Relaxed point defects in ZnGeO3 (Pnma)

Each is one defect in a periodic cell, named by the atoms that it adds and removes. Nearby atoms may have rearranged, and its site needn't be the most stable one. Unless it was free, the lattice is the bulk crystal's, which may come from another functional.

As in place of one O atom (AsGe16O47Zn16, charge -1), loosely relaxed in r2SCAN:
80
Lattice="0 0 9.9839 -10.1456 0 0 -5.0728 -7.3144 4.992" pbc="T T T"
O -7.333 -1.899 1.868
O -2.257 -1.83 1.891
Ge -7.581 -0.159 2.417
Ge -2.566 -3.626 2.515
Zn -10.373 -1.862 2.54
Zn -5.269 -1.8 2.535
Ge -2.531 -0.013 2.463
O -9.205 -3.309 3.365
O -4.123 -3.155 3.428
O -4.044 -0.446 3.413
O -9.141 -0.676 3.536
O -11.665 -3.15 3.985
O -6.485 -0.651 3.981
O -6.693 -3.273 4.115
O -1.58 -0.442 4.069
O -10.46 -5.488 4.385
O -5.348 -5.488 4.443
Zn -7.828 -1.796 4.936
Zn -2.77 -1.842 4.911
Zn -7.39 -5.488 4.973
Ge -10.123 -3.664 4.96
Ge -5.075 -3.633 4.989
Ge -5.053 -0.007 4.96
Ge -0.027 -0.04 5.025
Zn -12.491 -5.485 5.067
O -9.882 -1.865 5.599
O -4.787 -1.801 5.595
O -13.576 -7.012 5.769
O -3.432 -3.956 5.766
O -8.547 -6.854 5.889
O -8.551 -4.126 5.889
O -11.069 -6.9 6.49
O -11.073 -4.073 6.487
O -6 -6.925 6.585
O -5.999 -4.049 6.585
O -7.331 -1.833 6.882
O -2.263 -1.761 6.86
Zn -9.961 -5.481 7.405
Ge -2.514 -3.501 7.409
Ge -7.604 -3.648 7.456
Zn -10.346 -1.86 7.529
Zn -5.301 -1.797 7.532
Ge -7.639 -0.035 7.508
Zn -5.138 -5.487 7.557
O -7.845 -5.487 7.992
As -13.175 -5.485 8.281
O -9.12 -3.216 8.403
O -9.194 -0.506 8.422
O -4.133 -0.348 8.354
O -4.069 -2.978 8.53
O -11.557 -3.01 8.975
O -6.592 -0.51 8.975
O -6.653 -3.218 9.064
O -1.617 -0.388 9.101
O -10.29 -5.488 9.356
O -5.533 -5.488 9.558
Zn -2.753 -1.863 9.929
Zn -7.842 -1.816 9.903
Zn -7.498 -5.487 9.952
Ge -10.125 -3.653 9.954
Ge -5.099 -3.619 10.018
Ge -10.146 -0.025 9.982
Zn -12.378 -5.49 10.39
O -9.857 -1.857 10.59
O -4.81 -1.792 10.59
O -8.584 -6.847 10.913
O -8.582 -4.125 10.91
O -13.709 -6.913 10.99
O -3.559 -4.059 10.983
O -11.173 -6.821 11.487
O -11.17 -4.155 11.486
O -6.018 -6.916 11.619
O -6.016 -4.06 11.621
Zn -9.919 -5.488 12.436
Ge -7.602 -7.288 12.479
Zn -4.884 -5.488 12.451
Ge -7.602 -3.685 12.479
O -7.875 -5.485 13.034
O -12.988 -5.486 13.073
Ge -10.123 -7.31 14.944

As in place of one O atom (AsGe16O47Zn16, charge +1), loosely relaxed in r2SCAN:
80
Lattice="0 0 9.9839 -10.1456 0 0 -5.0728 -7.3144 4.992" pbc="T T T"
Ge -10.154 -0.017 0.023
O -7.29 -1.855 1.941
O -2.252 -1.818 1.921
Ge -7.607 -3.667 2.541
Zn -5.262 -1.822 2.525
Ge -7.591 -0.045 2.504
Ge -2.538 -0.007 2.502
Zn -10.373 -1.886 2.564
O -4.152 -0.368 3.339
O -4.096 -3.193 3.362
O -9.233 -0.42 3.383
O -9.114 -3.175 3.461
O -11.621 -3.17 3.996
O -6.6 -3.235 4.135
O -6.653 -0.473 4.066
O -1.607 -0.466 4.083
O -10.38 -5.473 4.381
O -5.365 -5.477 4.482
Ge -4.98 -3.659 4.945
Ge -10.111 -7.302 5.002
Zn -12.419 -5.608 4.99
Zn -7.404 -5.524 5.009
Ge -10.087 -3.673 4.977
Zn -7.775 -1.863 5.004
Zn -2.691 -1.882 4.978
Ge -10.17 -0.042 5.026
O -4.728 -1.798 5.44
O -9.824 -1.842 5.559
O -3.329 -4.082 5.687
O -13.651 -6.922 5.916
O -8.581 -6.837 5.94
O -8.448 -4.074 5.92
O -11.143 -6.852 6.518
O -6.084 -6.846 6.542
O -11.009 -4.149 6.531
O -5.766 -4.067 6.818
O -2.138 -1.806 6.894
O -7.375 -1.834 6.953
Zn -5.384 -1.237 7.317
Ge -12.559 -3.709 7.357
Zn -9.907 -5.541 7.463
Zn -10.322 -1.792 7.499
Zn -4.831 -5.805 7.594
Ge -7.664 -3.63 7.578
O -12.957 -5.534 8.007
O -7.898 -5.479 8.048
As -4.572 -3.131 7.997
O -9.303 -3.241 8.387
O -9.165 -0.46 8.447
O -3.994 -0.382 8.481
O -6.62 -0.405 9.034
O -11.823 -3.263 9.082
O -1.539 -0.46 9.078
O -6.919 -3.321 9.261
O -10.467 -5.487 9.398
O -5.444 -5.57 9.49
Ge -10.128 -7.281 9.903
Zn -7.489 -5.459 9.992
Zn -12.526 -5.425 9.965
Ge -10.183 -3.645 9.99
Zn -2.713 -1.797 9.995
Zn -7.829 -1.731 9.985
Ge -5.197 -3.719 10.123
O -9.868 -1.845 10.585
O -4.77 -1.813 10.558
O -13.626 -6.885 10.87
O -8.577 -6.87 10.919
O -3.547 -4.122 10.931
O -8.678 -4.175 11.009
O -11.108 -6.863 11.548
O -11.155 -4.119 11.538
O -5.975 -6.896 11.621
O -6.053 -4.129 11.659
Zn -9.887 -5.432 12.399
Ge -12.749 -7.272 12.464
Ge -7.555 -7.303 12.482
Zn -4.877 -5.491 12.517
Ge -12.681 -3.658 12.471
O -12.998 -5.487 13.052
O -7.847 -5.482 13.068

As in place of one O atom (AsGe16O47Zn16, charge +3), loosely relaxed in r2SCAN:
80
Lattice="0 0 9.9839 -10.1456 0 0 -5.0728 -7.3144 4.992" pbc="T T T"
O -7.292 -1.858 1.91
O -2.209 -1.834 1.986
Ge -7.614 -3.671 2.528
Zn -5.274 -1.815 2.487
Ge -7.661 -0.105 2.493
Ge -2.521 -0.018 2.513
Zn -10.359 -1.886 2.555
O -9.166 -3.204 3.436
O -4.062 -3.128 3.406
O -4.178 -0.354 3.386
O -9.244 -0.519 3.455
O -6.661 -3.167 4.048
O -11.693 -3.277 4.093
O -6.703 -0.46 4.099
O -1.668 -0.409 4.118
O -10.47 -5.512 4.43
O -5.394 -5.468 4.427
Zn -2.781 -1.898 4.81
Ge -5.15 -3.665 4.915
Ge -5.092 -7.307 5.025
Zn -7.412 -5.563 5.006
Zn -12.492 -5.475 5.019
Ge -10.096 -3.696 4.981
Zn -7.878 -1.867 4.966
Ge -5.142 -0.098 4.988
Ge -0.071 -0.055 5.005
O -4.838 -1.824 5.521
O -9.945 -1.864 5.617
O -3.54 -3.964 5.845
O -8.487 -4.095 5.869
O -8.629 -6.88 5.951
O -13.716 -6.743 5.985
O -11.175 -6.922 6.552
O -6.09 -6.871 6.559
O -10.902 -4.23 6.616
O -5.984 -4.106 6.572
O -2.375 -1.69 6.818
O -7.384 -1.813 6.9
Zn -9.731 -5.724 7.343
As -3.497 -3.004 7.367
Zn -4.909 -5.585 7.463
Ge -7.568 -3.686 7.465
Ge -7.713 -0.02 7.519
Zn -10.336 -1.867 7.555
Zn -5.506 -1.707 7.568
O -7.855 -5.472 8.07
Ge -11.913 -4.286 8.066
O -13.039 -5.696 8.212
O -9.308 -0.371 8.4
O -4.208 -0.395 8.379
O -8.988 -3.103 8.507
O -6.399 -3.138 8.969
O -11.438 -2.875 9.122
O -6.732 -0.442 9.065
O -1.674 -0.337 9.093
O -10.624 -5.228 9.21
O -5.358 -5.467 9.413
Zn -7.762 -1.919 9.938
Zn -7.436 -5.6 10.01
Ge -5.128 -0.013 9.981
Ge -10.012 -3.554 10.077
Zn -2.698 -1.752 10.067
Zn -12.52 -5.689 10.227
Ge -5.14 -3.732 10.157
O -4.72 -1.858 10.495
O -9.754 -1.747 10.646
O -3.382 -4.003 10.706
O -8.801 -6.721 10.929
O -8.429 -4.052 10.86
O -13.827 -6.874 11.008
O -11.27 -6.822 11.485
O -6.206 -6.802 11.48
O -11.042 -4.084 11.574
O -5.961 -4.108 11.698
Ge -7.697 -7.23 12.48
Zn -4.933 -5.651 12.502
Zn -10.008 -5.547 12.464
Ge -12.661 -3.676 12.475
O -13.022 -5.458 13.026
O -7.958 -5.454 13.059

As in place of one O atom (AsGe16O47Zn16, atomic moments summing to 0.7 μB), loosely relaxed in r2SCAN:
80
Lattice="0 0 9.9839 -10.1456 0 0 -5.0728 -7.3144 4.992" pbc="T T T"
O -7.323 -1.921 1.848
O -2.244 -1.818 1.907
Ge -7.617 -0.199 2.399
Ge -2.574 -3.605 2.531
Zn -10.371 -1.874 2.508
Zn -5.268 -1.786 2.526
O -9.217 -3.295 3.37
O -4.151 -3.177 3.416
O -4.039 -0.461 3.42
O -9.16 -0.634 3.476
O -11.709 -3.161 4.027
O -6.508 -0.655 3.978
O -6.704 -3.285 4.093
O -1.567 -0.417 4.071
O -10.472 -5.494 4.387
O -5.366 -5.492 4.426
Zn -2.781 -1.788 4.898
Ge -5.062 -0.001 4.949
Zn -12.49 -5.492 5.04
Zn -7.406 -5.496 4.97
Ge -10.136 -3.667 4.96
Ge -5.09 -3.641 4.975
Zn -7.815 -1.82 4.952
Ge -10.151 -0.051 5.005
O -9.863 -1.866 5.579
O -4.781 -1.816 5.572
O -13.636 -6.942 5.833
O -3.492 -4.042 5.835
O -8.577 -6.84 5.916
O -8.574 -4.146 5.912
O -11.099 -6.91 6.5
O -11.096 -4.072 6.498
O -6.009 -6.916 6.568
O -6.008 -4.067 6.568
O -2.254 -1.747 6.839
O -7.318 -1.853 6.899
Zn -9.912 -5.491 7.365
Ge -2.542 -3.469 7.394
Ge -7.595 -7.309 7.469
Zn -5.041 -5.491 7.456
Ge -7.594 -3.676 7.468
Zn -10.338 -1.888 7.514
Zn -5.3 -1.795 7.502
Ge -7.647 -0.064 7.524
O -7.817 -5.491 8.037
As -12.927 -5.49 8.385
O -9.11 -3.209 8.411
O -9.225 -0.492 8.407
O -4.144 -0.375 8.362
O -4.09 -3.031 8.47
O -11.575 -3.007 8.971
O -6.639 -0.51 9.018
O -6.64 -3.255 9.066
O -1.634 -0.381 9.083
O -10.31 -5.491 9.322
O -5.326 -5.493 9.422
Ge -10.133 -3.666 9.941
Zn -7.853 -1.885 9.893
Zn -2.744 -1.848 9.944
Zn -7.403 -5.494 9.997
Ge -5.078 -3.616 9.999
Ge -10.162 -0.029 9.966
Ge -5.067 -0.003 9.953
Zn -12.397 -5.496 10.543
O -9.852 -1.85 10.567
O -4.792 -1.8 10.574
O -8.603 -6.845 10.904
O -8.599 -4.138 10.901
O -13.704 -6.952 10.99
O -3.554 -4.029 10.984
O -6.059 -6.852 11.541
O -11.168 -6.844 11.505
O -11.166 -4.14 11.502
O -6.055 -4.135 11.543
Zn -9.926 -5.492 12.434
Ge -7.618 -7.282 12.466
Zn -4.89 -5.495 12.455
Ge -7.615 -3.699 12.465
O -7.9 -5.489 13.033
O -12.995 -5.49 13.053

As in place of one O atom (AsGe16O47Zn16, charge +2, atomic moments summing to 0.8 μB), loosely relaxed in r2SCAN:
80
Lattice="0 0 9.9839 -10.1456 0 0 -5.0728 -7.3144 4.992" pbc="T T T"
Ge -5.056 -0.002 0.021
Ge -0.014 -0.016 0.019
O -2.251 -1.811 1.924
O -7.304 -1.858 1.951
Ge -7.616 -3.677 2.547
Zn -5.288 -1.81 2.549
Ge -7.595 -0.043 2.503
Ge -2.543 -0.007 2.499
Zn -10.371 -1.88 2.568
O -4.087 -3.165 3.377
O -9.236 -0.398 3.377
O -4.145 -0.381 3.364
O -9.117 -3.182 3.455
O -11.609 -3.17 3.988
O -6.595 -3.238 4.14
O -6.652 -0.466 4.071
O -1.595 -0.444 4.077
O -10.372 -5.497 4.37
O -5.36 -5.473 4.484
Ge -4.97 -3.665 4.938
Zn -2.688 -1.869 4.945
Zn -12.417 -5.609 4.984
Zn -7.403 -5.528 5.013
Ge -10.071 -3.678 4.967
Zn -7.764 -1.866 5.01
Ge -10.16 -0.029 5.024
O -9.798 -1.835 5.547
O -4.742 -1.811 5.505
O -3.314 -4.08 5.689
O -13.652 -6.923 5.913
O -8.593 -6.853 5.93
O -8.428 -4.071 5.919
O -11.151 -6.851 6.527
O -6.103 -6.824 6.525
O -10.969 -4.162 6.517
O -5.74 -4.029 6.841
O -2.119 -1.817 6.862
O -7.336 -1.836 6.966
Ge -12.502 -3.69 7.315
Zn -5.413 -1.243 7.317
Zn -9.903 -5.558 7.465
Zn -10.299 -1.774 7.482
Ge -2.48 -0.004 7.483
Zn -4.841 -5.828 7.59
Ge -7.679 -3.631 7.59
O -12.971 -5.493 7.995
As -4.542 -3.203 8.002
O -7.9 -5.475 8.051
O -9.302 -3.226 8.392
O -9.159 -0.453 8.446
O -3.998 -0.534 8.475
O -6.613 -0.422 9.025
O -11.834 -3.258 9.056
O -1.544 -0.461 9.067
O -6.908 -3.297 9.264
O -10.469 -5.483 9.395
O -5.437 -5.53 9.487
Ge -10.132 -7.266 9.912
Zn -7.491 -5.473 10
Zn -12.534 -5.404 9.956
Ge -10.188 -3.642 9.986
Zn -2.711 -1.804 10.003
Zn -7.848 -1.721 9.998
Ge -5.235 -3.682 10.164
O -9.885 -1.842 10.585
O -4.801 -1.823 10.582
O -13.616 -6.871 10.868
O -8.58 -6.884 10.926
O -3.565 -4.095 10.915
O -8.68 -4.179 11.005
O -11.178 -4.125 11.514
O -11.094 -6.869 11.565
O -5.974 -6.897 11.611
O -6.069 -4.147 11.684
Zn -9.9 -5.412 12.388
Ge -12.751 -7.253 12.465
Zn -4.881 -5.5 12.519
Ge -2.54 -3.647 12.467
O -13.003 -5.473 13.048
O -7.878 -5.519 13.077
